Relaxed structures: Cmc21 Rb2S3(010) on Pm-3m SrTiO3(100)

1 cell of Rb2S3(010) on 4 of SrTiO3(100), with [001] along [010]; the film is strained by +4.6% and +2.2% in the plane and −2.5% along its normal. The learned potential PET-MAD placed the film on the substrate, for up to three pairs of terminations. DFT then relaxed up to 6 Å on each side of the interface, with the rest of the substrate held and the rest of the film rigid, and the same atoms of each slab alone.

The interface (60 O, 16 Rb, 24 S, 20 Sr and 20 Ti atoms), relaxed in r2SCAN+rVV10:
140
Lattice="7.804 0 0 0 7.804 0 0 0 51.2" pbc="T T F"
O 1.948 1.948 6.574
O 5.85 1.948 6.574
O 1.948 5.85 6.574
O 5.85 5.85 6.574
Sr 0.004 0.002 6.783
Sr 3.906 0.002 6.783
Sr 0.004 3.904 6.783
Sr 3.906 3.904 6.783
O 3.901 1.949 8.52
O 7.803 1.949 8.52
Ti 1.952 1.952 8.475
Ti 5.854 1.952 8.475
O 1.95 3.9 8.519
O 5.852 3.9 8.519
Ti 1.952 5.854 8.475
O 3.901 5.851 8.52
Ti 5.854 5.854 8.475
O 7.803 5.851 8.52
O 1.95 7.802 8.519
O 5.852 7.802 8.519
Sr 0.002 0.001 10.528
Sr 3.904 0.001 10.528
O 1.95 1.949 10.486
O 5.852 1.949 10.486
Sr 0.002 3.903 10.528
Sr 3.904 3.903 10.528
O 1.95 5.851 10.486
O 5.852 5.851 10.486
O 1.951 0 12.421
O 5.853 0 12.421
O 0 1.951 12.421
Ti 1.951 1.951 12.421
O 3.902 1.951 12.421
Ti 5.853 1.951 12.421
O 1.951 3.902 12.421
O 5.853 3.902 12.421
O 0 5.853 12.421
Ti 1.951 5.853 12.421
O 3.902 5.853 12.421
Ti 5.853 5.853 12.421
Sr 0 0 14.372
Sr 3.902 0 14.372
O 1.951 1.951 14.372
O 5.853 1.951 14.372
Sr 0 3.902 14.372
Sr 3.902 3.902 14.372
O 1.951 5.853 14.372
O 5.853 5.853 14.372
O 1.951 0 16.323
O 5.853 0 16.323
O 0 1.951 16.323
Ti 1.951 1.951 16.323
O 3.902 1.951 16.323
Ti 5.853 1.951 16.323
O 1.951 3.902 16.323
O 5.853 3.902 16.323
O 0 5.853 16.323
Ti 1.951 5.853 16.323
O 3.902 5.853 16.323
Ti 5.853 5.853 16.323
Sr 0 0 18.274
Sr 3.902 0 18.274
O 1.951 1.951 18.274
O 5.853 1.951 18.274
Sr 0 3.902 18.274
Sr 3.902 3.902 18.274
O 1.951 5.853 18.274
O 5.853 5.853 18.274
O 0.008 1.841 20.213
Ti 1.925 1.961 20.248
O 3.915 2.045 20.229
Ti 5.831 1.983 20.171
O 5.966 3.892 20.206
O 3.915 5.742 20.23
O 0.009 5.945 20.214
Ti 1.927 5.875 20.245
Ti 5.828 5.886 20.171
O 2.064 7.794 20.21
O 5.757 7.793 20.195
O 1.862 3.892 20.258
O 5.889 1.923 22.137
O 5.893 5.854 22.137
Sr 3.82 0.019 22.249
O 1.95 1.881 22.204
Sr 0.03 3.928 22.24
O 1.948 5.882 22.208
Sr 0.042 0.025 22.278
Sr 3.825 3.925 22.269
Ti 5.811 1.966 23.924
Ti 5.814 5.875 23.924
O 1.989 3.865 24.046
O 5.852 3.884 24.038
O 3.962 1.891 24.102
O 3.969 5.877 24.102
O 5.924 7.789 24.076
O 0.011 1.984 24.154
Ti 1.884 2.058 24.183
O 0.007 5.786 24.159
Ti 1.878 5.931 24.187
O 1.957 7.755 24.222
Rb 4.296 0.003 26.292
Rb 7.077 3.914 26.473
S 1.988 2.21 26.82
S 2.007 5.568 26.817
S 3.167 3.886 27.222
S 7.015 7.802 28.259
S 5.897 1.699 28.765
S 5.899 6.104 28.78
Rb 2.762 7.79 29.278
Rb 0.741 3.885 29.709
Rb 4.621 3.893 31.025
Rb 6.777 0.014 31.45
S 2.041 1.683 32.026
S 1.952 6.121 32.02
S 3.159 7.773 32.46
S 7.059 3.874 33.317
S 5.854 2.22 33.759
S 5.939 5.588 33.756
Rb 2.874 3.918 34.328
Rb 0.719 7.795 34.753
Rb 4.621 7.795 36.081
Rb 6.777 3.916 36.507
S 1.952 2.219 37.076
S 2.041 5.585 37.082
S 3.159 3.871 37.517
S 7.059 7.776 38.374
S 5.939 1.686 38.813
S 5.854 6.122 38.816
Rb 2.874 0.016 39.385
Rb 0.719 3.893 39.81
Rb 4.695 3.888 41.105
Rb 6.706 7.793 41.528
S 2.015 1.697 42.186
S 2.016 6.112 42.178
S 3.168 0.001 42.632
S 7.125 3.902 43.437
S 5.964 2.228 43.874
S 5.963 5.572 43.889
Rb 3.129 3.904 44.417
Rb 0.491 7.799 44.644

The strained slab of Cmc21 Rb2S3(010) alone (16 Rb and 24 S atoms), relaxed in r2SCAN+rVV10:
40
Lattice="7.804 0 0 0 7.804 0 0 0 32" pbc="T T F"
Rb 4.407 0 6.796
Rb 7.024 3.902 6.994
S 2.044 5.57 7.539
S 2.043 2.227 7.552
S 3.227 3.9 7.976
S 7.087 7.802 8.811
S 5.92 1.688 9.251
S 5.921 6.112 9.256
Rb 2.807 7.79 9.881
Rb 0.795 3.888 10.284
Rb 4.62 3.892 11.606
Rb 6.776 0.013 12.032
S 2.04 1.681 12.607
S 1.951 6.12 12.601
S 3.158 7.771 13.042
S 7.058 3.872 13.899
S 5.853 2.218 14.341
S 5.938 5.586 14.338
Rb 2.873 3.917 14.91
Rb 0.718 7.793 15.335
Rb 4.62 7.794 16.663
Rb 6.776 3.914 17.088
S 1.951 2.217 17.658
S 2.04 5.583 17.664
S 3.158 3.869 18.098
S 7.058 7.774 18.956
S 5.938 1.684 19.395
S 5.853 6.12 19.398
Rb 2.873 0.015 19.966
Rb 0.718 3.891 20.391
Rb 4.694 3.887 21.687
Rb 6.704 7.792 22.109
S 2.014 1.695 22.767
S 2.015 6.111 22.759
S 3.166 7.803 23.214
S 7.124 3.901 24.018
S 5.962 2.226 24.456
S 5.962 5.571 24.471
Rb 3.128 3.902 24.999
Rb 0.49 7.797 25.226

The interface (60 O, 16 Rb, 24 S, 20 Sr and 20 Ti atoms), relaxed in r2SCAN+rVV10:
140
Lattice="7.804 0 0 0 7.804 0 0 0 53.76" pbc="T T F"
O 1.948 1.948 7.412
O 5.85 1.948 7.412
O 1.948 5.85 7.412
O 5.85 5.85 7.412
Sr 0.004 0.002 7.621
Sr 3.906 0.002 7.621
Sr 0.004 3.904 7.621
Sr 3.906 3.904 7.621
Ti 1.952 1.952 9.313
Ti 5.854 1.952 9.313
Ti 1.952 5.854 9.313
Ti 5.854 5.854 9.313
O 3.901 1.949 9.358
O 7.803 1.949 9.358
O 1.95 3.9 9.357
O 5.852 3.9 9.357
O 3.901 5.851 9.358
O 7.803 5.851 9.358
O 1.95 7.802 9.357
O 5.852 7.802 9.357
O 1.95 1.949 11.324
O 5.852 1.949 11.324
O 1.95 5.851 11.324
O 5.852 5.851 11.324
Sr 0.002 0.001 11.366
Sr 3.904 0.001 11.366
Sr 0.002 3.903 11.366
Sr 3.904 3.903 11.366
O 1.951 0 13.259
O 5.853 0 13.259
O 0 1.951 13.259
Ti 1.951 1.951 13.259
O 3.902 1.951 13.259
Ti 5.853 1.951 13.259
O 1.951 3.902 13.259
O 5.853 3.902 13.259
O 0 5.853 13.259
Ti 1.951 5.853 13.259
O 3.902 5.853 13.259
Ti 5.853 5.853 13.259
Sr 0 0 15.21
Sr 3.902 0 15.21
O 1.951 1.951 15.21
O 5.853 1.951 15.21
Sr 0 3.902 15.21
Sr 3.902 3.902 15.21
O 1.951 5.853 15.21
O 5.853 5.853 15.21
O 1.951 0 17.161
O 5.853 0 17.161
O 0 1.951 17.161
Ti 1.951 1.951 17.161
O 3.902 1.951 17.161
Ti 5.853 1.951 17.161
O 1.951 3.902 17.161
O 5.853 3.902 17.161
O 0 5.853 17.161
Ti 1.951 5.853 17.161
O 3.902 5.853 17.161
Ti 5.853 5.853 17.161
Sr 0 0 19.112
Sr 3.902 0 19.112
O 1.951 1.951 19.112
O 5.853 1.951 19.112
Sr 0 3.902 19.112
Sr 3.902 3.902 19.112
O 1.951 5.853 19.112
O 5.853 5.853 19.112
O 2.076 0.009 21.044
Ti 1.928 1.919 21.015
O 3.909 2.074 21.047
O 5.982 3.912 21.025
O 3.91 5.749 21.048
Ti 1.925 5.825 21.015
O 5.755 0.012 21.101
O 0.018 1.844 21.071
Ti 5.824 1.944 21.079
O 1.846 3.912 21.057
Ti 5.827 5.825 21.08
O 0.018 5.976 21.072
O 2 1.954 22.996
O 5.848 2.05 23.021
O 5.847 5.8 23.024
O 2.007 5.865 22.996
Sr 3.923 3.879 23.113
Sr 7.728 3.884 23.099
Sr 3.923 7.774 23.085
Sr 7.725 7.781 23.101
O 5.853 0.04 24.792
Ti 1.906 1.925 24.789
Ti 1.91 5.84 24.79
O 0.068 2.003 24.922
O 0.071 5.835 24.916
O 1.989 0.016 24.995
O 3.917 1.949 24.994
Ti 5.771 1.859 24.979
O 2.009 3.917 25.006
O 5.87 3.943 25.031
Ti 5.772 5.764 24.994
O 3.917 5.889 25.005
S 7.288 0.023 27.422
Rb 0.511 3.893 27.403
S 6.036 1.668 27.543
S 6.069 6.164 27.533
Rb 3.209 7.79 27.676
Rb 4.732 3.906 29.854
Rb 6.922 0.003 30.417
S 2.135 1.689 30.584
S 2.139 6.1 30.578
S 3.271 7.797 31.059
S 7.181 3.859 32.077
S 5.972 2.204 32.527
S 6.056 5.572 32.524
Rb 2.991 3.902 33.096
Rb 0.836 7.779 33.52
Rb 4.738 7.78 34.849
Rb 6.895 3.901 35.274
S 2.07 2.204 35.843
S 2.158 5.57 35.849
S 3.277 3.855 36.284
S 7.176 7.76 37.141
S 6.056 1.67 37.58
S 5.972 6.106 37.583
Rb 2.991 0.001 38.152
Rb 0.836 3.877 38.577
Rb 4.738 3.878 39.905
Rb 6.895 7.803 40.331
S 2.158 1.668 40.906
S 2.07 6.106 40.9
S 3.277 7.757 41.34
S 7.169 3.889 42.278
S 6.031 5.584 42.749
S 6.026 2.2 42.757
Rb 3.029 3.902 43.162
Rb 0.784 7.802 43.538
Rb 4.349 7.79 44.718
Rb 7.049 3.895 45.55
S 2.086 2.19 45.771
S 2.071 5.612 45.774
S 3.107 3.907 46.353

The strained slab of Cmc21 Rb2S3(010) alone (16 Rb and 24 S atoms), relaxed in r2SCAN+rVV10:
40
Lattice="7.804 0 0 0 7.804 0 0 0 33.6" pbc="T T F"
S 6.955 7.802 7.139
S 5.982 1.72 7.818
S 5.994 6.072 7.816
Rb 3.188 7.792 7.929
Rb 0.535 3.887 8.725
Rb 4.748 3.897 9.955
Rb 7.006 7.8 10.341
S 2.178 1.674 10.781
S 2.183 6.104 10.773
S 3.331 7.792 11.236
S 7.227 3.854 12.171
S 6.023 2.199 12.614
S 6.108 5.566 12.611
Rb 3.043 3.897 13.183
Rb 0.888 7.774 13.608
Rb 4.79 7.774 14.936
Rb 6.947 3.895 15.362
S 2.122 2.198 15.931
S 2.21 5.564 15.937
S 3.329 3.85 16.372
S 7.228 7.755 17.229
S 6.108 1.665 17.668
S 6.023 6.101 17.671
Rb 3.043 7.799 18.24
Rb 0.888 3.872 18.665
Rb 4.79 3.872 19.993
Rb 6.947 7.797 20.419
S 2.21 1.662 20.994
S 2.122 6.1 20.988
S 3.329 7.752 21.428
S 7.221 3.884 22.365
S 6.078 2.195 22.845
S 6.083 5.578 22.837
Rb 3.081 3.897 23.25
Rb 0.836 7.796 23.626
Rb 4.4 7.785 24.805
Rb 7.101 3.889 25.637
S 2.137 2.184 25.859
S 2.123 5.607 25.862
S 3.159 3.901 26.441

The interface (60 O, 16 Rb, 24 S, 20 Sr and 20 Ti atoms), relaxed in r2SCAN+rVV10:
140
Lattice="7.804 0 0 0 7.804 0 0 0 51.84" pbc="T T F"
O 1.989 0.035 6.671
O 5.891 0.035 6.671
O 0.046 1.979 6.677
O 3.948 1.979 6.677
O 1.989 3.937 6.671
O 5.891 3.937 6.671
O 0.046 5.881 6.677
O 3.948 5.881 6.677
Ti 1.89 1.905 6.765
Ti 5.792 1.905 6.765
Ti 1.89 5.806 6.765
Ti 5.792 5.806 6.765
Sr 3.867 3.886 8.505
Sr 7.769 3.886 8.505
Sr 3.867 7.787 8.505
Sr 7.769 7.787 8.505
O 1.97 1.957 8.605
O 5.872 1.957 8.605
O 1.97 5.859 8.605
O 5.872 5.859 8.605
O 1.979 0.001 10.556
O 5.881 0.001 10.556
Ti 1.908 1.948 10.573
Ti 5.81 1.948 10.573
O 0.022 1.952 10.556
O 3.924 1.952 10.556
O 1.979 3.902 10.556
O 5.881 3.902 10.556
Ti 1.908 5.85 10.573
Ti 5.81 5.85 10.573
O 0.022 5.854 10.556
O 3.924 5.854 10.556
Sr 0 0 12.495
Sr 3.902 0 12.495
O 1.951 1.951 12.495
O 5.853 1.951 12.495
Sr 0 3.902 12.495
Sr 3.902 3.902 12.495
O 1.951 5.853 12.495
O 5.853 5.853 12.495
O 1.951 0 14.446
O 5.853 0 14.446
O 0 1.951 14.446
Ti 1.951 1.951 14.446
O 3.902 1.951 14.446
Ti 5.853 1.951 14.446
O 1.951 3.902 14.446
O 5.853 3.902 14.446
O 0 5.853 14.446
Ti 1.951 5.853 14.446
O 3.902 5.853 14.446
Ti 5.853 5.853 14.446
Sr 0 0 16.397
Sr 3.902 0 16.397
O 1.951 1.951 16.397
O 5.853 1.951 16.397
Sr 0 3.902 16.397
Sr 3.902 3.902 16.397
O 1.951 5.853 16.397
O 5.853 5.853 16.397
O 1.951 0 18.348
O 5.853 0 18.348
O 0 1.951 18.348
Ti 1.951 1.951 18.348
O 3.902 1.951 18.348
Ti 5.853 1.951 18.348
O 1.951 3.902 18.348
O 5.853 3.902 18.348
O 0 5.853 18.348
Ti 1.951 5.853 18.348
O 3.902 5.853 18.348
Ti 5.853 5.853 18.348
Sr 3.902 0.002 20.242
Sr 3.902 3.901 20.241
O 1.921 1.951 20.293
O 5.877 1.952 20.289
Sr 7.802 3.903 20.255
O 1.912 5.853 20.286
O 5.894 5.853 20.294
Sr 7.802 7.803 20.256
O 1.94 0.004 22.245
O 3.896 1.954 22.191
O 1.936 3.899 22.246
O 3.905 5.851 22.159
O 5.859 7.801 22.249
O 0 1.949 22.315
Ti 1.935 1.951 22.277
Ti 5.863 1.951 22.303
O 5.863 3.905 22.251
Ti 1.943 5.853 22.298
Ti 5.854 5.853 22.282
O 7.799 5.856 22.342
Sr 3.899 -0.001 23.898
Sr 3.899 3.903 23.898
Sr 7.797 3.919 24.104
Sr 7.796 7.789 24.103
O 5.767 1.95 24.193
O 2.026 1.951 24.216
O 2.078 5.853 24.177
O 5.728 5.854 24.215
Rb 2.489 1.95 26.862
Rb 4.965 5.856 26.92
S 0.025 4.168 27.327
S 0.026 7.536 27.324
S 1.181 5.852 27.791
S 5.109 1.952 28.797
S 3.974 0.255 29.287
S 3.972 3.651 29.278
Rb 0.769 1.944 29.805
Rb 6.617 5.845 30.172
Rb 2.654 5.847 31.559
Rb 4.81 1.967 31.985
S 7.789 0.271 32.554
S 0.074 3.636 32.56
S 1.192 1.922 32.995
S 5.091 5.827 33.852
S 3.887 4.173 34.294
S 3.971 7.541 34.291
Rb 0.906 5.871 34.863
Rb 6.556 1.944 35.288
Rb 2.654 1.945 36.616
Rb 4.81 5.869 37.041
S 7.789 4.173 37.611
S 0.074 7.538 37.617
S 1.192 5.824 38.051
S 5.091 1.925 38.908
S 3.971 3.639 39.347
S 3.887 0.271 39.35
Rb 0.906 1.97 39.919
Rb 6.556 5.846 40.344
Rb 2.728 5.842 41.639
Rb 4.738 1.943 42.062
S 0.049 0.262 42.712
S 0.047 3.65 42.72
S 1.2 1.954 43.167
S 5.158 5.856 43.971
S 3.996 4.181 44.408
S 3.996 7.526 44.424
Rb 1.162 5.857 44.952
Rb 6.328 1.948 45.178
